Relaxed surfaces of SrRu2As2 (I4/mmm)

Miller indices refer to the conventional cell with roughly a = 4.2 Å, c = 11.5 Å. A slab's termination, or an adsorbate's site, needn't be the most stable one. Unless it was free, the lattice is the bulk crystal's, which may come from another functional.

A (001) slab with As2Sr2 beyond the crystal's formula (10 As, 8 Ru and 6 Sr atoms), relaxed in r2SCAN:
24
Lattice="5.8903 0 0 0 5.8903 0 0 0 30.1569" pbc="T T F"
As 0 0 8.476
Sr 2.945 0 9.494
Sr 0 2.945 9.494
As 2.945 2.945 10.873
As 0 0 10.975
Ru 1.48 1.48 12.188
Ru 4.41 1.48 12.188
Ru 1.48 4.41 12.188
Ru 4.41 4.41 12.188
As 2.945 0 13.4
As 0 2.945 13.4
Sr 0 0 15.078
Sr 2.945 2.945 15.078
As 2.945 0 16.757
As 0 2.945 16.757
Ru 1.48 1.48 17.969
Ru 4.41 1.48 17.969
Ru 1.48 4.41 17.969
Ru 4.41 4.41 17.969
As 0 0 19.182
As 2.945 2.945 19.284
Sr 2.945 0 20.663
Sr 0 2.945 20.663
As 0 0 21.681

A (001) slab (8 As, 8 Ru and 4 Sr atoms), relaxed in r2SCAN:
20
Lattice="5.8903 0 0 0 5.8903 0 0 0 26.8658" pbc="T T F"
Sr 0 0 8.131
As 2.945 0 9.256
As 0 2.945 9.256
Ru 1.485 1.485 10.546
Ru 4.405 1.485 10.546
Ru 1.485 4.405 10.546
Ru 4.405 4.405 10.546
As 0 0 11.75
As 2.945 2.945 11.77
Sr 2.945 0 13.433
Sr 0 2.945 13.433
As 0 0 15.116
As 2.945 2.945 15.096
Ru 1.485 1.485 16.32
Ru 4.405 1.485 16.32
Ru 1.485 4.405 16.32
Ru 4.405 4.405 16.32
As 2.945 0 17.61
As 0 2.945 17.61
Sr 0 0 18.735

A (001) slab with Sr beyond the crystal's formula (4 As, 4 Ru and 3 Sr atoms), relaxed in r2SCAN:
11
Lattice="4.1651 0 0 0 4.1651 0 0 0 26.8658" pbc="T T F"
Sr 0 0 8.069
As 2.083 2.083 9.276
Ru 2.083 0 10.571
Ru 0 2.083 10.571
As 0 0 11.788
Sr 2.083 2.083 13.433
As 0 0 15.078
Ru 2.083 0 16.295
Ru 0 2.083 16.295
As 2.083 2.083 17.59
Sr 0 0 18.796

A (001) slab with As2Ru2 beyond the crystal's formula (4 As, 4 Ru and 1 Sr atoms), relaxed in r2SCAN:
9
Lattice="4.1651 0 0 0 4.1651 0 0 0 23.5747" pbc="T T F"
As 0 0 7.853
Ru 2.083 0 9.071
Ru 0 2.083 9.071
As 2.083 2.083 10.249
Sr 0 0 11.787
As 2.083 2.083 13.325
Ru 2.083 0 14.504
Ru 0 2.083 14.504
As 0 0 15.722
